Relaxed point defects in Mg2WO5 (Cmcm)

Each is one defect in a periodic cell, named by the atoms that it adds and removes. Nearby atoms may have rearranged, and its site needn't be the most stable one. Unless it was free, the lattice is the bulk crystal's, which may come from another functional.

Mg in place of one O atom (Mg21O49W10, charge -1, atomic moments summing to 0.8 μB), loosely relaxed in r2SCAN:
80
Lattice="0 0 -10.0059 0 10.0615 0 9.5095 5.0308 0" pbc="T T T"
Mg 0.002 1.28 -9.432
Mg 2.016 6.523 -9.317
Mg 5.793 6.481 -9.268
Mg 3.719 11.512 -9.269
Mg 7.496 11.554 -9.317
O 0.001 6.936 -9.19
O 3.865 7.03 -9.058
O 5.647 12.063 -9.061
O 1.776 2.026 -8.988
O 7.735 7.054 -8.988
O 1.598 4.603 -8.926
O 7.911 9.633 -8.927
O 9.508 14.514 -8.776
O 5.766 4.568 -8.715
O 3.743 9.598 -8.716
O 3.837 2.794 -7.453
W 5.591 3.212 -7.456
W 1.272 3.266 -7.498
O 1.878 7.699 -7.521
O 5.68 7.828 -7.456
W 0.002 8.177 -7.486
W 3.924 8.243 -7.457
W 8.25 8.295 -7.501
O 7.634 12.726 -7.521
O 1.632 4.616 -6.27
O 0.005 9.537 -6.261
O 7.885 9.644 -6.271
O 5.733 4.578 -6.207
O 3.79 9.609 -6.207
O 7.742 7.066 -5.952
O 1.771 2.036 -5.948
O 3.798 7.033 -5.878
O 0 7.059 -5.851
O 5.716 12.066 -5.874
Mg 5.806 6.508 -5.658
Mg 3.708 11.54 -5.658
Mg 0.002 1.325 -5.561
Mg 1.898 6.447 -5.636
Mg 7.614 11.475 -5.639
Mg 1.867 3.617 -4.531
Mg 7.645 8.647 -4.533
Mg 5.671 3.578 -4.441
Mg 0.002 8.602 -4.392
Mg 3.84 8.608 -4.44
O 3.76 2.997 -4.035
O 5.756 8.026 -4.035
O 1.918 8.076 -4.022
O 7.596 13.108 -4.015
O 0.001 3.049 -3.932
O 1.949 5.482 -3.769
O 7.553 10.512 -3.769
O 5.746 5.453 -3.736
O 9.503 5.486 -3.744
O 3.754 10.485 -3.738
W 1.901 6.832 -2.528
W 5.707 6.775 -2.48
W 9.498 6.825 -2.474
O 3.804 7.098 -2.502
O 0.001 7.322 -2.53
W 3.779 11.806 -2.48
W 7.586 11.861 -2.528
O 5.7 12.122 -2.499
O 1.896 2.135 -2.387
O 7.608 7.162 -2.384
O 1.615 5.473 -1.253
O 7.9 10.508 -1.252
O 0.007 0.422 -1.22
O 5.732 5.491 -1.172
O 3.773 10.52 -1.174
O 3.845 3.031 -0.943
O 0 3.105 -0.934
O 1.958 8.015 -0.938
O 5.666 8.064 -0.944
O 7.554 13.048 -0.94
Mg 1.997 3.492 -0.564
Mg 0 8.546 -0.616
Mg 7.512 8.524 -0.565
Mg 5.696 3.608 -0.491
Mg 3.813 8.638 -0.491
Mg 0 5.041 -0.028

Mg in place of one W atom (Mg21O50W9, charge -4), loosely relaxed in r2SCAN:
80
Lattice="0 0 -10.0059 0 10.0615 0 9.5095 5.0308 0" pbc="T T T"
Mg 0.005 1.379 -9.408
Mg 1.841 6.501 -9.366
Mg 5.719 6.457 -9.397
Mg 3.79 11.484 -9.393
Mg 7.657 11.513 -9.374
O 9.5 11.999 -9.257
O 1.906 2.07 -9.103
O 3.824 7.05 -9.145
O 7.619 7.067 -9.086
O 5.675 12.073 -9.135
O 0.219 9.69 -8.87
O 5.703 4.564 -8.763
O 3.826 9.595 -8.758
O 7.51 9.606 -8.755
O 1.988 4.592 -8.747
O 3.809 2.703 -7.499
O 0.001 2.918 -7.505
W 1.934 3.221 -7.514
W 5.795 3.185 -7.508
O 2.004 7.71 -7.496
O 5.702 7.729 -7.515
W 3.722 8.218 -7.507
W 7.581 8.251 -7.501
Mg 0.003 8.35 -7.505
O 7.513 12.74 -7.516
O 2.002 4.575 -6.257
O 5.687 4.56 -6.254
O 3.812 9.597 -6.25
O 7.528 9.622 -6.267
O 9.294 14.722 -6.142
O 1.893 2.037 -5.928
O 3.835 7.047 -5.873
O 7.602 7.101 -5.909
O 5.687 12.078 -5.871
O 0.013 6.971 -5.755
Mg 9.508 6.412 -5.604
Mg 1.857 6.483 -5.641
Mg 5.72 6.451 -5.622
Mg 3.792 11.489 -5.614
Mg 7.674 11.531 -5.646
Mg 0.001 8.629 -4.613
Mg 5.702 3.592 -4.451
Mg 3.805 8.627 -4.45
Mg 1.89 3.617 -4.443
Mg 7.605 8.656 -4.435
O 3.785 3.037 -4.053
O 5.705 8.082 -4.054
O 9.501 8.091 -4.08
O 1.932 8.083 -3.993
O 7.585 13.135 -3.962
O 1.98 5.488 -3.776
O 5.721 5.489 -3.777
O 3.764 10.523 -3.766
O 7.52 10.535 -3.786
O 0.207 0.477 -3.722
O 7.608 7.269 -2.553
O 1.901 2.245 -2.456
W 1.874 6.837 -2.506
W 5.696 6.836 -2.51
W 9.5 6.827 -2.502
O 3.849 7.194 -2.502
W 3.793 11.868 -2.494
W 7.607 11.866 -2.499
O 9.504 12.071 -2.504
O 5.656 12.23 -2.505
O 9.308 5.502 -1.288
O 1.986 5.505 -1.221
O 5.743 5.491 -1.239
O 3.782 10.519 -1.231
O 7.525 10.514 -1.233
O 1.925 8.106 -1.048
O 5.726 8.069 -0.957
O 7.581 13.11 -1.008
O 3.806 3.05 -0.949
O 0.01 3.059 -0.927
Mg 1.905 3.628 -0.57
Mg 5.705 3.596 -0.556
Mg 3.806 8.622 -0.555
Mg 7.619 8.644 -0.562
Mg 0 8.626 -0.392

Mg in place of one W atom (Mg21O50W9, charge -3, atomic moments summing to 0.9 μB), loosely relaxed in r2SCAN:
80
Lattice="0 0 -10.0059 0 10.0615 0 9.5095 5.0308 0" pbc="T T T"
Mg 0.001 1.44 -9.376
Mg 1.862 6.494 -9.386
Mg 5.725 6.454 -9.403
Mg 3.79 11.483 -9.405
Mg 7.652 11.526 -9.386
O 0.002 7 -9.235
O 1.9 2.052 -9.099
O 3.841 7.051 -9.143
O 7.614 7.082 -9.094
O 5.671 12.079 -9.137
O 1.963 4.588 -8.757
O 5.718 4.564 -8.757
O 3.796 9.595 -8.761
O 7.547 9.62 -8.752
O 0.017 9.729 -8.682
O 3.804 2.736 -7.506
O 0 2.884 -7.506
W 1.941 3.234 -7.509
W 5.793 3.186 -7.505
O 2.007 7.684 -7.506
O 5.708 7.76 -7.507
Mg 0.003 8.133 -7.506
W 3.725 8.219 -7.508
W 7.573 8.265 -7.504
O 7.51 12.718 -7.506
O 1.969 4.589 -6.259
O 5.719 4.562 -6.251
O 3.796 9.596 -6.255
O 7.552 9.619 -6.255
O 9.5 14.76 -6.33
O 1.897 2.051 -5.919
O 3.841 7.053 -5.872
O 7.611 7.085 -5.912
O 5.671 12.078 -5.873
O 0.003 7.001 -5.777
Mg 0.001 1.441 -5.637
Mg 1.864 6.496 -5.626
Mg 5.721 6.452 -5.609
Mg 3.787 11.485 -5.609
Mg 7.653 11.525 -5.627
Mg 0.001 8.638 -4.653
Mg 1.894 3.631 -4.438
Mg 5.69 3.589 -4.443
Mg 3.817 8.624 -4.447
Mg 7.616 8.653 -4.429
O 0.006 3.043 -4.048
O 3.776 3.039 -4.044
O 1.916 8.108 -4.002
O 5.728 8.074 -4.039
O 7.598 13.139 -4.005
O 0.006 0.439 -3.78
O 1.963 5.51 -3.776
O 5.699 5.486 -3.772
O 3.794 10.518 -3.773
O 7.544 10.538 -3.774
O 1.889 2.159 -2.489
W 5.683 6.828 -2.504
W 9.496 6.786 -2.503
W 1.865 6.856 -2.502
O 3.833 7.22 -2.495
O 7.618 7.187 -2.517
W 3.797 11.858 -2.503
W 7.609 11.886 -2.504
O 9.503 12.104 -2.503
O 5.67 12.257 -2.51
O 1.961 5.508 -1.233
O 5.714 5.486 -1.234
O 9.5 5.47 -1.226
O 3.807 10.516 -1.236
O 7.542 10.538 -1.232
O 3.784 3.041 -0.964
O 1.913 8.111 -1.005
O 5.737 8.071 -0.966
O 9.507 8.074 -0.958
O 7.596 13.135 -1
Mg 1.894 3.624 -0.578
Mg 5.693 3.593 -0.56
Mg 3.819 8.619 -0.564
Mg 7.616 8.66 -0.569
Mg 9.508 13.669 -0.353

W in place of one O atom (Mg20O49W11, charge +2), loosely relaxed in r2SCAN:
80
Lattice="0 0 -10.0059 0 10.0615 0 9.5095 5.0308 0" pbc="T T T"
Mg 1.919 6.434 -9.438
Mg 5.721 6.398 -9.448
Mg 3.789 11.428 -9.449
Mg 7.591 11.466 -9.431
Mg 9.508 6.474 -9.211
O 1.908 2.037 -9.089
O 0 7.032 -9.111
O 3.831 7.006 -9.08
O 7.598 7.067 -9.085
O 5.674 12.038 -9.081
O 5.619 4.535 -8.779
O 3.886 9.563 -8.786
O 1.946 4.583 -8.732
O -0.001 9.604 -8.74
O 7.573 9.614 -8.728
O 1.913 7.852 -7.573
O 7.601 12.883 -7.579
O 0 2.777 -7.507
O 3.781 2.752 -7.458
W 5.726 3.183 -7.525
W 1.948 3.253 -7.487
O 5.73 7.783 -7.46
W 0.011 8.179 -7.537
W 3.804 8.215 -7.528
W 7.576 8.285 -7.486
O 5.739 4.559 -6.298
O 3.782 9.595 -6.304
O 2.009 4.575 -6.22
O 0.004 9.531 -6.248
O 7.498 9.604 -6.218
O 9.508 11.986 -6.058
O 3.784 7.015 -5.97
O 5.725 12.044 -5.969
Mg -0.001 1.36 -5.856
O 1.852 2.086 -5.846
O 7.654 7.116 -5.843
Mg 1.872 6.418 -5.571
Mg 5.715 6.44 -5.624
Mg 7.639 11.446 -5.564
Mg 3.792 11.476 -5.625
Mg 5.772 3.597 -4.527
Mg 3.739 8.638 -4.535
Mg 2.135 3.589 -4.391
Mg 7.368 8.616 -4.387
Mg 9.508 13.85 -4.408
O 1.893 7.952 -4.141
O 7.624 12.983 -4.139
O 3.958 3.003 -4.017
O 5.544 8.029 -4.013
O 9.507 5.811 -3.902
O 5.87 5.456 -3.827
O 3.63 10.491 -3.83
O 1.505 5.367 -3.744
O 8.002 10.392 -3.746
O 1.81 2.385 -2.648
O 7.695 7.412 -2.649
W 5.528 6.715 -2.534
O 3.715 6.756 -2.496
W 1.661 6.979 -2.504
O 0 8.091 -2.497
W 3.98 11.751 -2.539
O 5.796 11.787 -2.541
W 7.851 12.003 -2.499
W 9.507 6.88 -2.446
W 0 5.066 -2.288
O 5.89 5.435 -1.257
O 3.629 10.469 -1.262
O 1.713 5.373 -1.241
O 7.796 10.405 -1.24
O 9.501 5.708 -1.097
O 3.867 2.965 -1.039
O 5.646 7.994 -1.032
O 9.505 8.407 -1.014
O 1.933 7.978 -0.896
O 7.569 13.003 -0.897
Mg 2.019 3.527 -0.555
Mg 7.489 8.558 -0.552
Mg 5.695 3.585 -0.537
Mg 3.812 8.611 -0.547
Mg 9.508 13.769 -0.537

W in place of one O atom (Mg20O49W11, charge +4), loosely relaxed in r2SCAN:
80
Lattice="0 0 -10.0059 0 10.0615 0 9.5095 5.0308 0" pbc="T T T"
Mg 5.742 6.437 -9.519
Mg 1.967 6.456 -9.525
Mg 3.772 11.444 -9.517
Mg 7.539 11.669 -9.495
Mg 9.506 6.47 -9.424
O 0.014 7.33 -9.239
O 3.838 6.997 -9.056
O 7.612 7.112 -9.116
O 5.627 12.076 -9.108
O 1.872 2.004 -9.032
O 5.884 4.576 -8.863
O 1.67 4.611 -8.793
O 3.874 9.576 -8.785
O 7.766 9.771 -8.829
W 7.681 8.423 -7.708
O 3.814 3.18 -7.624
W 5.749 3.274 -7.604
O 1.888 8 -7.6
W 0.071 8.165 -7.587
O 7.636 12.718 -7.584
O 9.416 14.959 -7.616
W 1.981 3.295 -7.545
W 3.933 8.239 -7.543
O 5.837 7.79 -7.412
O 9.397 7.812 -7.383
O 5.786 4.568 -6.32
O 3.854 9.535 -6.261
O 1.737 4.569 -6.248
O 7.557 9.398 -6.172
O 1.998 1.97 -6.107
O 3.71 6.96 -6.098
O 5.653 12.082 -6.022
O 9.491 12.327 -5.922
Mg 0.168 1.462 -5.751
Mg 7.515 11.406 -5.849
Mg 5.546 6.445 -5.699
Mg 3.815 11.387 -5.563
Mg 1.912 6.399 -5.526
O 7.634 6.476 -5.466
Mg 5.498 3.452 -4.508
Mg 1.857 3.558 -4.477
Mg 3.848 8.58 -4.444
Mg 7.616 8.772 -4.255
O 5.71 7.926 -4.157
Mg 0.152 8.378 -4.197
O 0.022 2.868 -4.119
O 3.676 2.916 -4.098
O 2.014 7.933 -4.099
O 0.082 0.257 -4.031
W 7.599 5.419 -3.973
O 7.684 10.792 -3.955
O 7.599 13.541 -3.959
O 5.638 5.346 -3.901
O 1.751 5.395 -3.775
O 3.966 10.428 -3.792
O 1.857 1.834 -2.566
O 3.854 6.972 -2.565
O 5.713 12.283 -2.628
W 2.045 6.704 -2.523
W 9.387 6.823 -2.486
W 5.863 6.863 -2.499
O 7.629 7.789 -2.46
W 3.685 11.745 -2.542
W 7.522 11.858 -2.474
O 9.485 12.287 -2.544
O 5.88 5.451 -1.342
O 3.855 10.447 -1.262
O 7.525 10.543 -1.284
O 1.926 5.41 -1.244
O 9.377 5.43 -1.218
O 0.037 2.969 -0.955
O 3.758 2.963 -1.025
O 1.959 7.998 -1.017
Mg 0.046 8.533 -0.971
O 7.585 13.116 -0.984
O 5.7 8.019 -0.924
Mg 5.635 3.595 -0.699
Mg 7.623 8.663 -0.679
Mg 1.895 3.567 -0.567
Mg 3.829 8.598 -0.598

W in place of one O atom (Mg20O49W11, charge +6), loosely relaxed in r2SCAN:
80
Lattice="0 0 -10.0059 0 10.0615 0 9.5095 5.0308 0" pbc="T T T"
Mg 2.014 6.429 -9.539
Mg 3.783 11.495 -9.485
Mg 7.548 11.669 -9.469
Mg 5.725 6.419 -9.367
Mg 9.481 6.442 -9.446
O 7.588 7.148 -9.191
O 0.033 7.312 -9.225
O 1.835 2.006 -9.065
O 3.852 7.064 -9.066
O 5.658 12.095 -9.082
O 7.78 9.776 -8.878
O 1.701 4.597 -8.825
O 5.99 4.58 -8.788
O 3.921 9.626 -8.754
W 7.681 8.442 -7.742
O 3.815 3.106 -7.649
W 1.982 3.295 -7.575
W 5.749 3.262 -7.554
O 1.917 8.05 -7.579
W 0.093 8.162 -7.59
O 7.66 12.736 -7.558
O 9.427 14.969 -7.642
W 3.947 8.283 -7.515
O 5.862 7.757 -7.42
O 9.376 7.795 -7.424
O 1.743 4.565 -6.28
O 5.673 4.574 -6.277
O 7.538 9.41 -6.207
O 3.907 9.583 -6.246
O 1.965 1.991 -6.091
O 3.757 7.013 -6.05
Mg 0.186 1.266 -5.995
O 5.696 12.104 -5.985
O 0.024 7.291 -5.937
Mg 7.555 11.416 -5.902
Mg 5.589 6.445 -5.672
Mg 3.816 11.443 -5.555
O 7.685 6.349 -5.473
Mg 1.956 6.381 -5.55
Mg 1.811 3.503 -4.513
Mg 5.51 3.534 -4.504
Mg 3.833 8.622 -4.455
Mg 0.189 8.389 -4.25
Mg 7.575 8.837 -4.309
O 0.226 0.274 -4.15
O 3.688 2.956 -4.109
O 2.026 7.89 -4.075
O 5.74 7.964 -4.043
O 9.391 7.972 -3.998
O 7.724 10.85 -4.003
W 7.771 5.488 -3.889
O 7.675 13.661 -3.925
O 1.692 5.356 -3.793
O 5.777 5.407 -3.787
O 3.925 10.462 -3.767
O 5.727 12.309 -2.697
O 3.743 6.977 -2.55
O 9.466 12.282 -2.551
W 0.043 1.757 -2.508
O 1.916 2.074 -2.512
W 1.823 6.658 -2.537
O 7.535 6.929 -2.501
W 3.76 11.808 -2.535
W 7.493 11.836 -2.483
W 5.522 6.885 -2.392
O 7.47 10.473 -1.365
O 1.918 5.376 -1.267
O 9.477 5.386 -1.252
O 3.772 10.495 -1.258
O 5.646 5.498 -1.231
O 3.835 2.979 -0.994
O 1.94 7.951 -1.02
O 9.479 8.028 -1.046
O 5.669 8.144 -1.039
O 7.587 13.083 -1
Mg 0.049 8.517 -0.928
Mg 7.621 8.612 -0.678
Mg 1.901 3.518 -0.619
Mg 5.662 3.63 -0.586
Mg 3.733 8.678 -0.534

W in place of one O atom (Mg20O49W11, charge +8), loosely relaxed in r2SCAN:
80
Lattice="0 0 -10.0059 0 10.0615 0 9.5095 5.0308 0" pbc="T T T"
Mg 1.997 6.551 -9.498
Mg 3.698 11.487 -9.548
Mg 7.535 11.708 -9.459
Mg 5.828 6.49 -9.378
O 9.483 12.4 -9.25
O 3.929 7.131 -9.191
O 7.705 7.198 -9.175
Mg 0.014 1.301 -9.149
O 1.847 2.137 -9.035
O 5.59 12.217 -9.049
O 1.74 4.716 -8.762
O 3.716 9.661 -8.803
O 7.768 9.825 -8.793
O 5.944 4.739 -8.515
O 1.9 7.948 -7.666
W 7.682 8.471 -7.67
W 0.054 8.15 -7.581
W 3.871 8.31 -7.603
O 9.431 14.951 -7.566
W 5.737 3.259 -7.547
W 1.965 3.409 -7.508
O 3.848 3.399 -7.46
O 5.832 7.816 -7.535
O 7.63 12.684 -7.548
O 9.417 7.864 -7.387
O 3.98 9.556 -6.296
O 1.604 4.614 -6.207
O 7.513 9.461 -6.174
O 1.999 2.023 -6.117
O 3.734 6.99 -6.142
O 6.255 4.556 -5.964
Mg 5.574 6.491 -5.973
O 5.598 12.143 -5.981
O 0.029 7.287 -5.931
Mg 0.173 1.505 -5.8
Mg 7.514 11.457 -5.768
O 7.644 6.606 -5.661
Mg 3.759 11.376 -5.588
Mg 1.948 6.424 -5.536
Mg 1.806 3.591 -4.47
W 7.438 5.193 -4.459
Mg 3.891 8.541 -4.52
Mg 5.385 3.375 -4.437
Mg 7.617 8.656 -4.363
O 9.353 5.261 -4.175
Mg 0.198 8.38 -4.25
O 7.62 13.397 -4.164
O 2.05 7.941 -4.072
O 5.752 7.851 -4.064
O 3.581 2.882 -4.024
O 9.495 7.868 -4.021
O 7.669 10.673 -3.89
O 3.94 10.374 -3.81
O 5.703 5.271 -3.74
O 1.826 5.42 -3.746
O 7.62 6.427 -2.877
O 5.718 12.274 -2.71
W 3.832 11.673 -2.56
O 9.453 12.31 -2.566
O 1.867 1.585 -2.539
W 1.88 6.74 -2.5
W 7.54 11.792 -2.47
W 0.082 1.721 -2.43
W 5.615 6.845 -2.402
O 3.812 7.078 -2.419
O 9.491 8.134 -1.276
O 4.065 10.434 -1.253
O 1.865 5.468 -1.221
O 5.644 5.51 -1.165
O 5.989 8.122 -1.177
O 7.537 10.537 -1.242
O 3.71 2.913 -1.056
O 9.422 5.484 -1.082
O 1.901 8.056 -1.033
O 7.51 13.118 -1.03
Mg 9.482 13.609 -0.928
Mg 5.577 3.629 -0.697
Mg 3.762 8.633 -0.603
Mg 1.931 3.649 -0.509
Mg 7.748 8.729 -0.54

W in place of one O atom (Mg20O49W11, charge +3, atomic moments summing to 0.9 μB), loosely relaxed in r2SCAN:
80
Lattice="0 0 -10.0059 0 10.0615 0 9.5095 5.0308 0" pbc="T T T"
Mg 1.929 6.446 -9.406
Mg 5.739 6.404 -9.437
Mg 3.769 11.437 -9.436
Mg 7.583 11.477 -9.401
Mg 9.508 6.453 -9.173
O 1.889 2.053 -9.099
O 0.001 7.043 -9.123
O 3.845 7.025 -9.096
O 7.616 7.082 -9.096
O 5.662 12.055 -9.098
O 5.612 4.542 -8.776
O 3.894 9.574 -8.777
O 1.935 4.592 -8.726
O 0.002 9.593 -8.729
O 7.585 9.623 -8.722
O 1.914 7.824 -7.57
O 7.601 12.852 -7.576
O 3.772 2.744 -7.469
O 0 2.783 -7.493
W 5.715 3.182 -7.53
W 1.94 3.262 -7.485
O 5.74 7.774 -7.469
W 0.01 8.177 -7.528
W 3.812 8.215 -7.53
W 7.581 8.292 -7.484
O 5.739 4.561 -6.308
O 0.001 9.534 -6.252
O 3.784 9.596 -6.31
O 2.031 4.588 -6.221
O 7.477 9.617 -6.218
O 0 6.987 -6.012
O 3.798 7.024 -5.969
O 5.711 12.053 -5.97
Mg 0.001 1.351 -5.833
O 1.845 2.101 -5.835
O 7.663 7.131 -5.834
Mg 1.884 6.429 -5.587
Mg 5.726 6.438 -5.639
Mg 3.783 11.474 -5.639
Mg 7.628 11.459 -5.585
Mg 5.758 3.613 -4.544
Mg 3.752 8.651 -4.547
Mg 2.17 3.605 -4.416
Mg 7.334 8.631 -4.416
Mg 9.507 13.782 -4.434
O 1.925 7.94 -4.125
O 7.588 12.968 -4.122
O 3.964 3.008 -3.993
O 5.54 8.037 -3.987
O 0.003 0.695 -3.878
O 5.898 5.465 -3.838
O 3.605 10.5 -3.837
O 1.453 5.359 -3.737
O 8.063 10.387 -3.741
O 1.729 2.408 -2.71
O 7.78 7.429 -2.712
O 3.721 6.684 -2.501
W 5.525 6.7 -2.537
W 1.71 7 -2.484
O 0 8.039 -2.496
W 3.978 11.738 -2.538
O 5.787 11.73 -2.518
W 7.799 12.026 -2.477
W 9.508 6.772 -2.416
W 9.504 10.138 -2.308
O 5.925 5.446 -1.251
O 3.591 10.481 -1.252
O 1.683 5.409 -1.216
O 7.812 10.436 -1.218
O 3.836 2.979 -1.071
O 9.507 5.617 -1.084
O 5.672 8.005 -1.07
O 9.504 8.404 -1.104
O 1.963 7.998 -0.907
O 7.547 13.025 -0.904
Mg 2.002 3.553 -0.547
Mg 5.661 3.603 -0.53
Mg 3.847 8.634 -0.533
Mg 7.502 8.581 -0.545
Mg 0.003 8.685 -0.509

W in place of one O atom (Mg20O49W11, charge +5, atomic moments summing to 0.9 μB), loosely relaxed in r2SCAN:
80
Lattice="0 0 -10.0059 0 10.0615 0 9.5095 5.0308 0" pbc="T T T"
Mg 1.967 6.462 -9.515
Mg 5.743 6.455 -9.466
Mg 3.773 11.467 -9.502
Mg 7.544 11.686 -9.484
Mg 9.497 6.461 -9.393
O 0.01 7.342 -9.242
O 3.837 7.022 -9.065
O 7.614 7.153 -9.147
O 5.634 12.097 -9.113
O 1.862 2.017 -9.05
O 1.673 4.619 -8.79
O 5.895 4.594 -8.835
O 3.88 9.602 -8.769
O 7.762 9.793 -8.807
W 7.678 8.434 -7.695
O 3.811 3.165 -7.641
W 1.98 3.301 -7.55
W 5.745 3.27 -7.596
O 1.894 8.017 -7.606
W 0.075 8.168 -7.593
O 7.637 12.737 -7.571
O 9.429 14.969 -7.61
W 3.926 8.253 -7.539
O 5.839 7.78 -7.425
O 9.395 7.809 -7.4
O 5.731 4.547 -6.282
O 1.732 4.558 -6.242
O 7.553 9.383 -6.15
O 3.871 9.532 -6.244
O 1.996 1.967 -6.113
O 3.717 6.962 -6.098
O 5.649 12.068 -6.029
O 0.005 7.285 -5.937
Mg 0.176 1.432 -5.816
Mg 7.523 11.409 -5.841
Mg 5.547 6.442 -5.733
O 7.643 6.382 -5.567
Mg 3.807 11.381 -5.565
Mg 1.928 6.382 -5.531
Mg 5.476 3.425 -4.514
Mg 1.828 3.538 -4.48
Mg 3.867 8.576 -4.442
O 5.746 7.879 -4.163
Mg 0.179 8.33 -4.208
Mg 7.62 8.779 -4.231
O 3.658 2.918 -4.096
W 7.626 5.336 -4.086
O 2.04 7.917 -4.091
O 9.482 7.853 -4.134
O 0.067 0.223 -4.042
O 7.614 13.496 -4.037
O 7.701 10.778 -3.947
O 5.72 5.336 -3.842
O 1.753 5.385 -3.763
O 3.963 10.428 -3.777
O 5.715 12.277 -2.65
O 1.827 1.859 -2.567
O 3.877 6.998 -2.55
W 2.03 6.698 -2.519
W 9.38 6.841 -2.469
W 3.675 11.754 -2.54
W 7.515 11.836 -2.465
O 9.492 12.272 -2.544
W 5.832 6.919 -2.444
O 7.606 7.8 -2.403
O 5.922 5.495 -1.322
O 3.81 10.465 -1.252
O 7.502 10.538 -1.269
O 1.967 5.413 -1.239
O 9.35 5.438 -1.233
O 0.05 2.992 -0.992
O 3.774 2.979 -1.041
O 1.948 7.998 -1.025
Mg 0.04 8.537 -0.978
O 7.584 13.126 -1.01
O 5.658 8.062 -0.933
Mg 5.645 3.622 -0.685
Mg 1.912 3.571 -0.559
Mg 3.784 8.627 -0.568
Mg 7.628 8.677 -0.641

W in place of one O atom (Mg20O49W11, charge +7, atomic moments summing to 0.9 μB), loosely relaxed in r2SCAN:
80
Lattice="0 0 -10.0059 0 10.0615 0 9.5095 5.0308 0" pbc="T T T"
Mg 2.03 6.471 -9.527
Mg 3.763 11.515 -9.481
Mg 7.541 11.705 -9.464
Mg 5.762 6.407 -9.317
Mg 9.465 6.364 -9.28
O 7.611 7.187 -9.215
O 0.012 7.341 -9.247
O 1.799 2.05 -9.092
O 3.899 7.098 -9.11
O 5.644 12.125 -9.102
O 1.728 4.637 -8.796
O 6.054 4.577 -8.762
O 3.893 9.648 -8.756
O 7.763 9.812 -8.839
O 3.802 3.088 -7.664
W 7.668 8.459 -7.719
W 1.975 3.306 -7.568
O 1.923 8.027 -7.631
W 0.087 8.159 -7.598
O 9.441 14.969 -7.6
W 5.742 3.256 -7.549
W 3.931 8.294 -7.533
O 7.658 12.738 -7.538
O 5.865 7.755 -7.427
O 9.364 7.781 -7.417
O 1.723 4.555 -6.262
O 5.581 4.563 -6.273
O 3.926 9.577 -6.251
O 7.552 9.409 -6.183
O 1.963 1.984 -6.096
O 3.741 7.016 -6.076
Mg 0.182 1.291 -5.961
O 0.046 7.266 -5.955
O 5.689 12.091 -5.991
Mg 7.556 11.419 -5.873
Mg 5.566 6.446 -5.706
O 7.661 6.26 -5.561
Mg 3.804 11.425 -5.568
Mg 1.959 6.365 -5.547
Mg 1.793 3.501 -4.518
Mg 5.465 3.499 -4.528
Mg 3.848 8.605 -4.468
Mg 0.202 8.362 -4.276
Mg 7.58 8.823 -4.3
O 0.164 0.244 -4.059
O 3.655 2.933 -4.101
O 2.036 7.881 -4.086
O 5.765 7.905 -4.064
O 7.657 13.586 -4.051
W 7.715 5.403 -3.984
O 9.377 7.9 -4.008
O 7.727 10.818 -3.969
O 1.674 5.348 -3.773
O 5.792 5.346 -3.768
O 3.93 10.446 -3.764
O 5.735 12.318 -2.716
O 7.57 6.726 -2.551
O 3.746 6.97 -2.569
O 9.461 12.313 -2.56
O 1.918 2.028 -2.502
W 1.815 6.666 -2.536
W 3.824 11.799 -2.54
W 7.512 11.839 -2.472
W 0.106 1.806 -2.429
W 5.518 6.872 -2.385
O 3.811 10.505 -1.256
O 7.481 10.521 -1.311
O 0.014 0.43 -1.169
O 1.915 5.404 -1.249
O 5.59 5.527 -1.187
O 9.464 8.144 -1.145
O 5.739 8.195 -1.143
O 3.821 2.987 -1.014
O 1.948 7.973 -1.039
O 7.585 13.139 -1.041
Mg 0.06 8.565 -0.939
Mg 1.934 3.571 -0.569
Mg 5.652 3.653 -0.573
Mg 7.621 8.682 -0.616
Mg 3.742 8.692 -0.537

W in place of one Mg atom (Mg19O50W11, charge +4), loosely relaxed in r2SCAN:
80
Lattice="0 0 -10.0059 0 10.0615 0 9.5095 5.0308 0" pbc="T T T"
Mg 1.88 6.456 -9.475
Mg 7.631 11.483 -9.479
W 0.003 1.373 -9.423
Mg 5.642 6.454 -9.445
Mg 3.871 11.485 -9.443
O 1.792 1.842 -9.111
O 7.719 6.872 -9.111
O 3.751 7.036 -9.029
O 5.763 12.065 -9.027
O 9.507 12.216 -9.032
O 1.783 4.506 -8.838
O 5.696 4.587 -8.772
O 7.72 9.534 -8.841
O 3.817 9.618 -8.77
O 9.508 14.829 -8.687
O 0 2.704 -7.7
O 3.729 2.855 -7.649
O 5.783 7.885 -7.644
W 1.947 3.33 -7.463
W 5.715 3.261 -7.516
W 3.799 8.29 -7.514
W 7.568 8.361 -7.462
O 1.893 7.974 -7.438
O 7.619 13.009 -7.43
W 0.003 8.125 -7.324
O 1.927 4.637 -6.261
O 5.647 4.587 -6.251
O 7.6 9.667 -6.261
O 0.006 9.533 -6.164
O 3.868 9.615 -6.248
O 1.843 2.064 -5.956
O 0 6.883 -5.988
O 3.878 7.059 -5.988
O 7.665 7.094 -5.955
O 5.628 12.091 -5.99
Mg -0.001 1.372 -5.661
Mg 5.746 6.447 -5.555
Mg 3.763 11.476 -5.555
Mg 2.014 6.499 -5.519
Mg 7.494 11.531 -5.522
Mg 1.952 3.627 -4.403
Mg 5.678 3.614 -4.435
Mg 3.829 8.645 -4.431
Mg 7.558 8.658 -4.404
Mg 0 8.62 -4.284
O 1.916 8.029 -4.108
O 7.593 13.06 -4.11
O 3.79 3.005 -4.04
O 0.001 3.086 -4.044
O 5.721 8.036 -4.04
O 1.908 5.483 -3.767
O 5.789 5.482 -3.752
O 3.71 10.514 -3.75
O 7.588 10.515 -3.769
O 9.502 5.488 -3.658
W 9.507 6.932 -2.616
O 9.508 12.346 -2.55
W 1.898 6.84 -2.516
W 5.67 6.802 -2.49
O 3.806 7.182 -2.502
W 3.832 11.833 -2.488
W 7.605 11.872 -2.518
O 5.7 12.214 -2.5
O 1.855 2.242 -2.436
O 7.653 7.272 -2.435
O 1.805 5.494 -1.27
O 7.705 10.525 -1.273
O 5.699 5.462 -1.249
O 3.809 10.493 -1.248
O -0.001 0.48 -1.083
O 1.91 8.047 -0.962
O 7.599 13.078 -0.964
O 3.797 2.976 -0.894
O 5.712 8.008 -0.897
O -0.001 2.91 -0.793
Mg 1.937 3.632 -0.694
Mg 7.571 8.663 -0.697
Mg 5.702 3.591 -0.574
Mg 0 8.559 -0.638
Mg 3.806 8.622 -0.572
